Relaxed structures: amorphous Zn54Si30Sn16 oxide

A learned potential made each cell by melting and quenching, and DFT then relaxed it at 0 K.

A cell of the glass, with its volume free (O60Si12Sn7Zn22), relaxed in r2SCAN+rVV10:
101
Lattice="10.8785 0 0 0 10.8785 0 0 0 10.8785" pbc="T T T"
O 4.067 1.621 0.11
Si 2.705 7.435 0.063
O 5.826 10.228 0.135
O 2.113 3.421 0.333
O 1.623 0.405 0.392
O 4.89 4.837 0.398
O 0.096 5.034 0.385
Sn 8.424 3.329 0.505
O 10.343 2.58 0.64
O 2.931 8.931 0.688
O 8.172 5.199 0.781
O 6.064 7.241 0.845
Zn 5.684 1.155 0.957
Si 9.559 8.475 1.219
O 2.497 6.472 1.349
Zn 2.455 1.849 1.498
Zn 4.537 9.698 1.464
O 10.43 9.823 1.456
O 8.015 8.818 1.637
Zn 10.079 1.01 1.973
Zn 0.716 5.993 2.031
Sn 1.614 10.066 1.982
O 8.161 2.047 2.055
O 10.036 7.208 2.119
Si 6.777 7.92 2.146
Zn 4.378 4.247 2.308
Zn 8.745 5.773 2.536
O 3.497 10.756 2.693
O 1.048 1.024 2.852
O 5.865 1.121 2.902
O 3.346 2.756 2.947
O 6.248 3.729 2.896
O 5.736 8.951 2.867
Si 6.975 2.324 3.168
O 7.209 6.863 3.271
Zn 2.912 6.956 3.344
O 1.579 8.637 3.32
O 4.232 5.483 3.773
O 9.66 0.755 3.871
O 8.503 4.47 3.918
O 1.173 6.149 3.895
Zn 6.208 5.401 4.036
Sn 4.045 1.291 4.107
O 7.4 1.977 4.727
O 10.74 3.235 4.662
O 3.941 7.993 4.712
Zn 8.298 0.107 4.813
Sn 0.491 1.25 4.793
Sn 5.635 9.079 4.895
Zn 0.696 8.333 4.958
Si 9.438 4.08 5.143
Zn 1.242 4.772 5.071
O 2.44 0.834 5.339
O 4.812 2.711 5.414
Zn 3.838 4.498 5.548
O 7.456 9.522 5.471
O 0.179 10.151 5.65
O 4.787 10.758 5.574
O 10.042 5.479 5.781
O 6.262 5.072 5.973
O 2.182 3.657 6.142
Sn 6.593 3.141 6.189
Si 3.888 7.516 6.311
O 8.667 3.442 6.473
O 5.489 7.878 6.606
O 3.444 6.066 6.692
O 0.167 7.605 6.779
O 0.108 1.481 6.859
O 2.93 8.695 6.935
Si 9.853 6.517 7.036
Sn 3.235 10.761 7.046
O 8.374 7.2 7.177
Si 10.838 10.73 7.198
Zn 8.067 9.162 7.337
Zn 6.537 6.366 7.383
Zn 1.665 2.686 7.645
O 9.437 10.337 7.816
O 6.185 3.073 8.11
Zn 9.75 3.605 8.131
O 1.303 10.283 8.053
O 3.054 1.501 8.198
Zn 1.424 8.296 8.161
O 10.034 5.622 8.382
O 4.369 10.19 8.762
O 6.712 0.649 8.883
O 6.834 8.972 8.88
O 0.511 3.329 9.13
Si 6.967 2.201 9.211
O 8.527 2.723 9.357
O 6.436 6.156 9.366
Si 5.884 10.188 9.379
Zn 7.736 7.546 9.838
Zn 2.9 0.481 9.876
O 1.462 7.444 9.876
Zn 10.625 6.442 10.029
O 4.043 7.031 10.095
Zn 3.939 3.402 10.489
O 9.449 7.941 10.531
Si 5.368 6.234 10.603
Si 0.59 3.559 10.742
O 6.583 2.548 10.771

A cell of the glass, with its volume free (O58Si12Sn6Zn22), relaxed in r2SCAN+rVV10:
98
Lattice="10.7056 0 0 0 10.7056 0 0 0 10.7056" pbc="T T T"
O 4.495 4.34 0.23
O 4.132 8.673 0.311
O 7.322 6.234 0.354
O 1.85 3.004 0.673
O 6.836 2.955 0.754
Zn 5.337 10.157 0.846
Zn 10.557 3.103 0.907
O 8.542 8.741 0.904
O 4.234 1.113 1.048
Zn 2.363 1.088 1.239
Zn 6.325 4.787 1.199
Si 0.873 6.366 1.244
O 2.466 6.13 1.509
Zn 3.01 4.296 1.591
O 0.41 7.803 1.788
O 0.08 4.98 1.943
Zn 4.218 7.511 2.047
Sn 7.426 7.509 2.08
O 5.829 8.778 2.143
O 9.756 1.927 2.226
Zn 8.682 10.061 2.23
O 7.005 0.422 2.259
O 1.194 0.278 2.464
O 5.875 6.149 2.501
O 8.216 4.158 2.589
Sn 7.457 2.291 2.673
Zn 1.268 9.029 2.874
Si 9.474 5.1 2.991
O 8.946 6.578 2.998
O 3.202 8.889 3.128
O 5.498 2.985 3.17
O 2.918 3.18 3.221
Si 10.69 1.027 3.275
O 3.948 0.728 3.66
O 7.889 8.708 3.745
Zn 6.425 9.889 3.739
O 9.774 10.517 3.776
Si 4.163 2.343 3.87
Zn 5.715 5.006 4.072
Zn 1.352 3.701 4.233
Si 3.717 9.93 4.232
O 10.128 4.577 4.39
O 4.018 5.822 4.385
O 0.584 1.927 4.492
O 7.794 1.939 4.631
O 0.638 8.28 4.667
Zn 9.463 8.743 4.757
O 5.071 9.5 5.046
Zn 8.593 3.601 5.381
O 4.333 2.53 5.484
O 6.718 4.213 5.515
O 2.629 9.925 5.473
O 1.881 4.877 5.668
Si 3.207 5.837 5.749
Zn 6.323 2.313 5.916
Si 1.682 8.592 5.855
O 2.711 7.366 6.133
Zn 0.083 5.145 6.266
O 7.759 6.536 6.255
Zn 0.18 1.773 6.37
O 9.918 3.449 6.812
Zn 6.257 5.511 6.844
O 9.039 8.745 6.791
Zn 4.452 9.573 6.894
O 4.216 5.32 6.959
Zn 3.667 1.823 7.132
O 0.914 9.102 7.143
O 5.294 0.621 7.221
O 9.704 0.643 7.261
Si 8.756 7.184 7.301
O 10.207 6.451 7.471
O 1.794 1.454 7.581
O 7.147 2.197 7.891
Si 9.102 10.02 7.867
O 7.52 10.203 8.195
Si 6.522 0.752 8.31
Zn 8.847 2.974 8.427
O 3.44 9.457 8.485
Sn 1.321 10.158 8.715
O 1.922 4.543 8.774
O 6.045 5.426 8.827
O 8.053 7.302 8.783
O 3.98 2.824 8.888
Sn 3.933 5.023 8.971
Zn 10.574 5.183 9.071
O 8.561 4.782 9.154
O 3.506 6.884 9.206
O 10.015 9.675 9.186
Sn 1.683 2.644 9.336
Si 7.485 5.927 9.487
O 10.419 3.045 9.668
Si 3.22 8.349 9.744
O 5.978 0.7 9.838
O 1.643 8.679 10.046
O 1.653 0.784 10.109
O 0.183 6.382 10.486
Sn 5.138 2.375 10.579
Zn 10.156 8.275 10.624

A cell of the glass, with its volume free (O60Si12Sn7Zn22), relaxed in r2SCAN+rVV10:
101
Lattice="10.6229 0 0 0 10.6229 0 0 0 10.6229" pbc="T T T"
O 3.616 3.82 0.438
O 2.949 6.629 0.445
Zn 0.233 9.669 0.359
Zn 9.446 5.14 0.577
O 5.65 7.974 0.626
O 1.628 2.11 0.759
O 7.922 6.462 0.887
O 0.656 7.713 0.875
O 9.102 3.349 1.126
Zn 10.309 1.82 1.186
O 8.312 9.436 1.207
O 6.403 2.968 1.366
Si 6.527 6.917 1.516
O 5.442 5.7 1.695
O 0.14 0.067 2.08
Si 7.853 2.819 2.061
Zn 2.817 3.125 2.255
O 10.359 5.751 2.305
Zn 3.564 6.563 2.351
O 8.344 1.376 2.517
Si 0.348 7.236 2.463
O 3.471 1.234 2.629
O 5.521 10.173 2.619
Zn 5.639 4.082 2.943
O 6.698 7.605 2.98
Sn 8.988 10.147 2.969
Zn 1.702 0.596 3.069
O 1.78 7.128 3.234
O 7.691 3.878 3.336
O 10.01 8.269 3.274
Si 4.814 0.793 3.394
O 3.536 4.692 3.37
O 4.188 8.141 3.437
O 1.284 2.594 3.489
Si 5.819 8.858 3.596
Zn 9.362 4.961 3.688
O 5.549 2.165 3.858
O 7.357 9.714 4.186
O 1.829 9.904 4.447
O 5.577 5.181 4.779
Sn 2.618 8.145 4.817
O 4.621 0.046 4.908
O 9.593 0.18 4.893
Si 0.76 3.163 4.914
O 9.806 3.423 4.896
O 8.597 6.17 4.907
Si 3.969 4.936 4.951
Zn 6.818 6.595 4.956
Zn 9.752 7.608 5.173
Zn 7.9 3.412 5.261
O 5.739 8.332 5.26
O 1.507 4.521 5.403
O 3.32 6.269 5.715
Zn 0.715 0.056 5.767
Zn 5.286 2.041 5.823
O 3.948 3.573 5.871
O 0.994 7.571 6.038
O 1.202 2.051 6.105
Si 4.954 9.542 6.077
Sn 8.007 10.308 6.082
O 7.211 1.839 6.234
O 8.855 8.566 6.58
O 3.533 8.944 6.56
Sn 1.589 5.858 6.946
O 7.755 4.511 6.965
O 6.106 10.131 7.038
O 4.188 1.376 7.335
Sn 2.74 2.693 7.257
O 10.323 5.518 7.379
O 0.955 10.158 7.6
Zn 10.397 8.621 7.743
O 8.695 0.423 7.886
Si 9.113 4.654 7.909
Sn 7.567 2.149 8.237
O 2.463 4.485 8.155
O 9.394 3.072 8.329
Zn 6.502 5.146 8.391
Zn 10.596 1.054 8.465
Zn 2.517 9.18 8.465
Zn 5.012 0.277 8.786
O 1.603 7.333 8.83
O 1.753 1.991 8.922
O 6.083 3.341 8.87
O 5.356 6.463 9.134
O 4.416 9.044 9.109
O 8.469 5.411 9.223
O 7.055 8.539 9.187
O 9.687 8.722 9.548
O 6.745 0.881 9.633
Si 5.555 8.043 9.624
Zn 8.488 7.257 9.788
Sn 8.2 10.137 9.972
Zn 1.903 3.862 10.085
O 9.782 0.773 10.217
O 3.986 1.208 10.205
O 1.924 10.229 10.191
Si 2.387 1.148 10.269
O 0.668 5.335 10.34
Si 1.492 6.751 10.382
Zn 5.23 2.637 10.548
Zn 4.43 5.447 10.546

A cell of the glass, with its volume free (O60Si13Sn6Zn22), relaxed in r2SCAN+rVV10:
101
Lattice="10.8166 0 0 0 10.8166 0 0 0 10.8166" pbc="T T T"
Zn 1.88 6.785 0.132
O 7.961 0.639 0.16
Zn 9.902 5.123 0.171
Sn 0.789 9.881 0.194
O 2.407 3.005 0.305
Zn 9.463 1.861 0.698
O 9.598 9.442 0.795
Zn 5.889 0.035 0.857
O 3.246 5.52 0.868
Sn 6.731 3.683 1.186
O 0.668 5.335 1.193
O 5.447 2.161 1.34
O 8.171 5.212 1.327
Si 4.692 6.077 1.333
O 1.592 8.282 1.301
Sn 1.672 3.681 1.966
O 7.2 7.441 1.975
O 0.088 2.261 2.084
O 5.479 4.889 2.128
O 4.096 0.255 2.2
O 8.038 2.588 2.226
O 4.486 7.427 2.226
O 0.953 10.622 2.17
Zn 2.748 9.758 2.305
Zn 0.505 6.987 2.38
O 6.731 10.199 2.482
Si 4.451 1.76 2.583
Si 8.177 6.277 2.62
Zn 8.815 9.084 2.642
O 9.518 7.12 2.822
O 9.334 0.281 3.047
Si 0.048 0.883 2.968
O 3.328 2.846 3.044
Sn 7.434 1.054 3.328
Zn 6.031 8.436 3.373
Zn 3.281 7.125 3.706
O 1.075 4.148 3.766
O 5.482 1.79 3.922
O 7.581 5.498 3.878
O 3.056 9.023 4.03
O 1.315 6.785 4.083
O 7.87 8.722 4.373
O 0.528 1.075 4.496
Zn 4.209 3.638 4.811
Si 1.52 5.328 4.766
O 5.56 7.083 4.796
O 3.193 5.372 4.851
Si 6.585 5.836 5.131
O 7.479 0.747 5.29
O 5.698 4.591 5.619
Si 3.083 9.357 5.614
Zn 5.463 0.793 5.706
Si 0.503 0.286 5.925
Sn 8.163 9.792 5.944
O 4.593 9.913 5.921
O 10.111 10.022 6.131
O 1.952 10.429 6.067
O 0.909 4.92 6.196
Zn 4.121 6.415 6.223
O 7.635 6.296 6.297
O 3.259 2.778 6.388
O 2.775 7.962 6.387
Zn 1.337 3.071 6.824
O 0.295 1.412 7.079
O 5.469 1.773 7.374
O 6.944 9.816 7.477
Zn 5.307 8.785 7.554
Si 8.343 5.908 7.68
Si 4.094 2.527 7.778
O 9.815 6.589 7.757
O 8.503 4.305 7.916
O 4.728 6.977 7.904
Zn 0.61 5.478 8.042
Zn 2.604 7.98 8.375
Zn 9.929 0.766 8.489
O 8.24 1.788 8.503
Zn 6.63 0.693 8.575
O 4.301 3.898 8.649
O 3.772 9.538 8.581
O 3.187 1.438 8.703
O 1.18 3.68 8.677
Zn 5.443 5.477 8.849
O 7.287 6.393 8.832
Zn 10.077 8.06 8.982
Si 8.245 3.273 9.147
O 2.05 6.242 9.136
O 9.164 9.849 9.054
O 0.971 8.775 9.357
Si 3.698 0.037 9.502
Zn 1.403 2.085 9.774
Zn 2.76 4.446 9.78
O 5.244 0.347 9.931
O 6.883 3.678 9.995
O 0.035 0.845 10.273
O 9.448 3.398 10.26
O 9.396 6.923 10.488
O 7.129 9.048 10.533
Si 8.47 9.987 10.531
Sn 7.43 7.106 10.733
O 2.66 10.658 10.723
O 5.566 6.327 10.764

A cell of the glass, with its volume free (O60Si12Sn7Zn22), relaxed in r2SCAN+rVV10:
101
Lattice="10.8195 0 0 0 10.8195 0 0 0 10.8195" pbc="T T T"
Si 9.771 4.178 0.321
O 5.704 5.382 0.42
O 9.947 7.688 0.355
Si 9.774 1.22 0.61
O 0.554 1.499 0.563
O 9.052 2.706 0.735
Zn 2.222 4.058 0.82
Sn 8.021 7.13 0.78
O 3.032 1.063 0.909
O 1.82 7.432 0.937
Si 0.49 8.395 0.912
O 7.024 8.837 0.88
O 0.381 4.418 0.977
O 8.717 5.158 1.114
O 6.575 0.742 1.223
Zn 5.12 8.981 1.24
Zn 7.04 2.613 1.54
Si 1.694 1.443 1.75
O 3.253 5.263 1.84
Zn 4.747 0.94 1.937
O 9.451 0.393 1.961
Si 2.833 6.818 2.022
O 4.38 7.378 2.009
Zn 7.726 10.217 1.991
Sn 5.375 5.582 2.37
O 0.108 8.795 2.421
O 1.815 2.88 2.496
O 7.19 6.626 2.554
O 6.715 3.967 2.848
O 4.267 9.942 2.759
O 1.419 0.426 2.98
Sn 8.484 5.114 3.247
Zn 0.607 4.235 3.256
O 4.4 2.102 3.379
O 10.341 5.838 3.439
O 2.176 6.94 3.499
O 9.434 3.319 3.558
Sn 10.471 10.388 3.572
O 8.366 9.773 3.859
O 7.574 1.411 4.209
Zn 2.795 1.595 4.208
O 4.702 5.179 4.181
Zn 0.33 7.384 4.27
Zn 5.529 3.224 4.402
Si 4.395 9.671 4.352
Si 8.985 2.2 4.659
O 10.151 1.114 4.8
O 5.88 10.201 4.753
Si 7.408 10.677 4.828
O 4.31 8.142 4.917
O 1.896 4.372 5.032
O 7.708 5.512 4.994
O 0.218 9.178 5.001
Sn 3.203 6.204 5.1
O 3.298 10.617 5.179
O 1.847 1.851 5.982
O 8.541 2.868 6.06
O 9.825 6.872 6.121
O 1.731 7.037 6.137
O 5.419 2.694 6.232
Si 8.274 6.393 6.203
Si 1.636 3.451 6.367
Zn 5.452 7.606 6.402
O 7.355 7.715 6.44
O 7.749 10.781 6.407
Zn 10.176 8.914 6.615
O 4.364 6.063 6.722
Zn 6.867 1.71 6.931
Sn 2.431 0.09 6.972
O 0.151 3.886 6.984
Zn 4.736 4.226 7.083
Zn 0.463 5.877 7.087
O 2.742 3.816 7.494
O 8.139 5.392 7.514
O 0.909 9.854 7.66
Zn 1.993 8.048 7.843
O 3.614 9.363 7.798
Zn 7.445 9.353 7.796
Sn 9.024 3.617 7.853
O 9.252 8.945 8.272
O 7.783 2.261 8.54
O 5.728 8.077 8.452
Zn 6.521 6.266 8.703
O 0.753 6.874 8.703
O 6.007 10.608 8.721
O 2.675 0.913 8.772
O 5.578 4.629 8.789
Si 4.89 9.407 8.893
Zn 2.969 2.698 9.014
Zn 9.787 7.197 9.161
Zn 10.434 10.118 9.241
O 9.829 4.29 9.539
O 7.994 6.784 9.712
Zn 6.961 1.115 9.951
O 9.182 0.478 10.143
O 3.612 3.816 10.348
Si 5.233 4.139 10.289
O 4.211 9.419 10.372
Zn 2.58 10.531 10.381
O 6.016 2.797 10.691
O 0.885 9.593 10.684

A cell of the glass, with its volume free (O58Si12Sn6Zn22), relaxed in r2SCAN+rVV10:
98
Lattice="10.7347 0 0 0 10.7347 0 0 0 10.7347" pbc="T T T"
O 0.888 3.857 0.085
O 2.296 9.94 0.097
O 5.849 2.797 0.155
Zn 4.271 3.866 0.299
Si 5.946 7.7 0.286
O 4.675 8.674 0.534
O 7.403 8.455 0.561
Si 7.837 10.004 0.767
Zn 2.724 0.939 0.926
Zn 5.458 1.051 0.902
Zn 1.998 5.408 0.911
Sn 10.046 7.159 0.909
O 9.385 10.456 1.06
O 5.77 6.493 1.349
Zn 7.504 3.446 1.6
O 1.229 7.059 1.599
O 9.849 5.245 1.797
O 1.079 1.084 1.885
O 6.751 10.582 1.88
O 4.088 1.333 2.333
O 4.611 4.235 2.277
O 9.054 7.946 2.453
Si 5.659 5.469 2.591
Sn 10.343 0.185 2.846
O 1.886 4.551 2.757
O 7.133 4.877 2.848
O 7.023 2.13 2.911
Zn 2.114 8.101 2.979
O 3.863 8.821 3.266
Si 7.144 0.581 3.369
Zn 1.997 1.951 3.422
Sn 0.052 4.931 3.51
Zn 5.091 2.655 3.625
O 0.288 9.192 3.609
Zn 4.149 10.603 3.718
O 8.573 10.672 3.672
Si 9.79 8.094 3.878
O 4.982 6.008 3.998
O 10.731 1.709 4.096
O 10.606 6.736 4.271
O 9.423 3.82 4.439
Sn 3.155 5.033 4.358
O 5.974 0.332 4.477
O 2.464 0.407 4.61
O 3.162 3.002 4.607
O 2.565 6.924 4.659
Zn 7.501 4.371 4.753
Zn 4.421 7.818 4.76
O 8.807 8.301 5.149
Si 9.773 2.405 5.235
O 6.009 3.247 5.273
O 1.249 4.715 5.338
O 8.429 1.73 5.68
O 7.987 5.829 5.821
Zn 1.125 6.664 6.042
Si 2.11 0.031 6.146
Zn 6.595 1.386 6.221
Si 8.741 7.119 6.311
O 2.958 9.41 6.425
O 0.069 2.587 6.512
Sn 2.052 3.17 6.467
O 0.605 10.546 6.566
O 3.587 4.597 6.68
O 4.83 7.736 6.677
Zn 5.452 4.06 6.937
O 10.25 7.024 6.994
O 2.777 1.313 7.076
Si 3.425 8.205 7.387
O 2.344 7.028 7.6
O 6.793 10.356 7.573
Zn 10.405 1.006 7.733
O 7.999 7.68 7.678
Zn 6.239 8.499 7.804
O 5.603 2.219 7.913
O 6.754 4.607 8.337
O 8.332 1.664 8.353
O 1.709 3.71 8.381
Zn 2.946 5.406 8.498
Zn 9.928 8.167 8.527
O 9.413 10.122 8.544
Si 7.958 0.086 8.593
Zn 4.029 1.41 8.647
O 3.767 8.855 8.817
Zn 7.61 6.181 8.981
Sn 7.044 2.897 9.258
O 0.588 1.451 9.483
O 6.032 7.268 9.476
Si 1.464 2.808 9.738
O 7.374 0.046 10.145
O 4.567 0.221 10.083
O 9.217 6.15 10.078
O 2.974 2.35 10.243
O 3.391 5.361 10.33
O 10.588 8.495 10.272
Si 3.756 9.547 10.265
Zn 0.3 10.372 10.341
O 8.403 3.184 10.708
Zn 9.818 4.391 10.697
